Relaxed surfaces of PdNb2S6 (C2/m)

Miller indices refer to the conventional cell with roughly a = 11.7 Å, b = 3.3 Å, c = 10.0 Å, beta = 114.9°. A slab's termination, or an adsorbate's site, needn't be the most stable one. Unless it was free, the lattice is the bulk crystal's, which may come from another functional.

A (11-2) slab (10 Nb, 5 Pd and 30 S atoms), relaxed in r2SCAN+rVV10 with the first 15 atoms held:
45
Lattice="6.1646 0 0 -0.2317 10.363 0 0 0 28.3509" pbc="T T F"
S 3.098 10.04 11.683
Nb 5.51 5.6 11.859
S -0.007 3.36 12.739
S 0.003 0.173 12.871
S 3.312 5.46 13.041
S 3.322 2.273 13.173
Nb 3.969 0.033 14.054
S -0.015 5.956 14.23
Pd 4.188 7.209 14.326
S 2.226 8.463 14.423
Nb 4.638 4.023 14.599
S 5.285 1.783 15.48
S 5.063 8.959 15.612
S 2.439 3.883 15.782
S 2.449 0.696 15.914
S 0.672 2.23 6.903
S 5.897 8.746 7.269
S 5.594 5.418 7.54
S 1.507 8.887 8.298
Nb 5.904 3.229 8.639
Pd 0.085 0.111 8.876
S 4.259 1.333 8.921
Nb 0.025 7.059 9.144
S 1.015 4.998 10.033
S 0.934 1.788 10.266
S 4.121 7.09 10.251
S 4.183 3.884 10.431
Nb 4.847 1.63 11.299
S 0.843 7.525 11.44
Pd 5.073 8.82 11.529
Nb 2.909 8.838 16.735
S 5.301 4.354 16.989
Pd 3.323 5.598 17.116
S 1.402 6.912 17.19
Nb 3.74 2.471 17.296
S 4.567 0.147 18.146
S 1.052 9.484 18.443
S 4.222 7.32 18.456
S 1.52 2.299 18.692
Nb 2.126 7.517 19.502
Nb 2.861 0.48 19.616
S 4.173 2.688 19.738
Pd 2.436 4.169 19.653
S 1.091 5.82 20.569
S 2.723 9.152 21.24

A (001) slab (4 Nb, 2 Pd and 12 S atoms), relaxed in r2SCAN+rVV10:
18
Lattice="3.28 0 0 -1.64 5.9424 0 0 0 32.0187" pbc="T T F"
S 0 1.533 7.259
Nb 1.64 0.92 8.911
S 1.64 5.036 9.333
S 0 2.048 10.399
Pd 1.64 5.929 11.521
S 1.64 3.897 12.656
S 0 0.899 13.671
Nb 0 5.011 14.147
S 1.64 3.895 15.654
S 1.64 0.449 16.365
Nb 1.64 5.276 17.872
S 0 3.445 18.348
S 1.64 0.448 19.363
Pd 0 4.357 20.498
S 0 2.296 21.619
S 0 5.251 22.686
Nb 1.64 3.424 23.108
S 0 2.811 24.76

A (111) slab (10 Nb, 5 Pd and 30 S atoms), relaxed in r2SCAN+rVV10 with the first 16 atoms held:
45
Lattice="6.1646 0 0 -2.8496 9.9662 0 0 0 28.7658" pbc="T T F"
S -0.656 3.321 11.936
S 0.712 6.267 12.827
S 3.55 7.528 13.089
S 5.517 0.624 13.235
Nb 3.997 2.533 13.74
Pd 2.674 5.479 13.806
Nb 1.351 8.425 13.873
S 2.681 0.368 14.378
S 1.799 3.43 14.523
S 4.636 4.691 14.786
S -0.16 7.637 15.676
S 2.677 8.898 15.939
S 4.644 1.994 16.085
Nb 3.124 3.903 16.589
Pd 1.801 6.849 16.656
Nb 0.479 9.795 16.723
S 3.174 4.268 6.832
S -2.171 7.929 7.026
Pd 4.344 2.867 8.264
Nb 3.093 6.006 8.268
Nb 2.768 9.32 8.456
S 3.597 0.722 8.644
S 1.18 7.549 8.7
S 0.063 1.806 8.98
S 1.593 4.965 9.96
S -1.697 6.155 10.167
S -2.485 9.196 10.535
Nb 4.806 1.191 10.922
Pd 3.557 4.115 10.901
Nb 2.209 7.098 11.087
S 0.673 8.982 11.543
S 2.648 2.084 11.611
S 1.75 1.746 17.193
S 0.934 4.775 17.299
S 3.747 6.042 17.593
S -1.035 9.053 18.602
S 4.67 0.326 18.917
S 3.786 3.422 19.009
Nb 2.527 1.258 19.43
Nb 2.132 5.297 19.4
Pd 0.925 8.16 19.523
S -0.004 6.093 20.047
S 0.98 3.075 20.438
S 2.896 7.231 20.43
S 2.131 1.863 21.665

A (31-3) slab (12 Nb, 6 Pd and 36 S atoms), relaxed in r2SCAN+rVV10:
54
Lattice="7.7149 0 0 1.9067 10.1887 0 0 0 27.5153" pbc="T T F"
S 2.048 3.68 6.488
S 8.552 5.362 6.697
S 6.222 1.737 7.551
Nb 8.024 3.261 8.045
S 3.068 8.311 8.088
Pd 0.06 0.148 8.271
Nb 1.38 6.941 8.704
S 6.829 7.45 8.744
S 6.07 4.346 9.006
S 4.058 0.452 9.756
S 0.77 1.743 9.803
S 1.478 4.745 9.785
Nb 5.934 2.033 10.031
Pd 7.563 9.045 10.339
Nb 7.111 5.801 10.887
S 4.723 6.223 11.106
S 9.033 7.388 11.079
S 4.031 3.071 11.208
S 6.332 0.446 11.905
S 6.992 3.571 11.883
S 3.89 9.435 11.989
Nb 3.881 0.806 12.224
Pd 5.441 7.817 12.646
Nb 5.045 4.619 13.074
S 6.965 6.177 13.302
S 1.964 1.861 13.443
S 2.621 4.975 13.352
S 4.914 2.365 14.073
S 1.819 8.238 14.213
S 6.163 9.44 14.163
Nb 3.739 9.796 14.441
Pd 3.343 6.598 14.869
Nb 2.996 3.421 15.291
S 4.894 4.98 15.527
S 7.6 0.655 15.632
S 8.26 3.78 15.611
S 2.846 1.155 16.307
S 7.466 7.027 16.436
S 4.061 8.192 16.409
Nb 1.673 8.614 16.628
Pd 1.221 5.37 17.176
Nb 0.944 2.194 17.484
S 6.107 2.483 17.713
S 7.306 9.67 17.73
S 2.82 3.775 17.76
S 2.714 10.069 18.509
S 1.955 6.965 18.771
Nb 7.404 7.474 18.812
Pd 6.818 4.078 19.245
S 5.716 6.104 19.427
Nb 6.568 0.966 19.471
S 0.655 2.49 19.964
S 7.946 9.053 20.818
S 4.83 0.546 21.027

A (310) slab (10 Nb, 5 Pd and 30 S atoms), relaxed in r2SCAN+rVV10 with the first 18 atoms held:
45
Lattice="7.7149 0 0 -4.3688 9.3999 0 0 0 26.139" pbc="T T F"
S 0.047 5.211 11.297
Nb -2.406 5.687 11.252
S 3.396 7.284 11.331
Pd -0.652 2.978 11.379
S -1.355 8.073 11.427
Nb 1.102 0.27 11.506
S 6.363 0.746 11.461
S 3.403 4.425 12.218
S 0.915 2.276 12.954
S -2.045 5.956 13.711
Nb 3.217 6.432 13.666
S 1.305 8.028 13.745
Pd 4.971 3.723 13.793
S -3.447 8.818 13.841
Nb 6.725 1.014 13.92
S 4.271 1.491 13.876
S 1.311 5.17 14.633
S -1.177 3.021 15.368
S 0.03 8.726 7.223
S -0.21 3.107 7.46
S 0.81 7.445 8.655
S -2.208 6.491 8.825
S 0.741 0.021 8.913
Pd 1.444 2.302 8.936
Nb -0.213 4.938 8.882
S 2.128 4.533 9.003
Nb -1.322 8.854 9.138
S 5.498 3.702 9.849
S 3.041 1.498 10.456
S -0.856 8.798 15.927
Nb 1.205 7.159 16.064
Pd 2.842 4.436 16.245
S 3.587 6.654 16.188
S 6.602 0.15 16.271
Nb 4.685 1.713 16.277
S 2.088 2.203 16.298
S -0.718 6.045 17.215
S 4.397 3.659 17.807
Nb -0.812 8.414 18.165
Pd 0.911 5.1 18.473
Nb 2.563 2.151 18.586
S 1.348 7.336 18.654
S 4.763 0.967 18.812
S -2.755 9.335 19.075
S 1.48 3.487 20.044

A (40-1) slab (8 Nb, 4 Pd and 24 S atoms), relaxed in r2SCAN+rVV10:
36
Lattice="3.28 0 0 1.64 18.1734 0 0 0 28.8796" pbc="T T F"
S 3.28 6.891 7.897
S 3.28 3.697 8.055
Nb 1.64 5.271 8.845
S 3.28 9.99 9.469
Pd 3.28 7.739 10.092
S 1.64 12.609 10.297
S 3.28 5.464 10.705
S 1.64 15.59 10.74
Nb 1.64 10.211 11.347
Nb 3.28 13.944 11.619
S 3.28 8.585 12.26
S 3.28 0.493 12.38
S 3.28 11.547 12.661
Pd 1.64 16.392 12.934
S 1.64 3.077 13.264
S 1.64 14.124 13.497
S 1.64 6.035 13.758
Nb 1.64 0.663 14.261
Nb 3.28 4.384 14.618
S 1.64 17.185 15.122
S 1.64 9.096 15.383
S 3.28 1.97 15.616
Pd 1.64 6.827 15.946
S 3.28 11.673 16.219
S 1.64 4.553 16.499
S 3.28 14.634 16.62
Nb 3.28 9.276 17.261
Nb 1.64 13.009 17.532
S 1.64 7.629 18.139
S 3.28 17.756 18.175
S 1.64 10.611 18.583
Pd 3.28 15.481 18.787
S 3.28 13.23 19.411
Nb 1.64 17.949 20.034
S 1.64 1.35 20.825
S 3.28 16.329 20.982
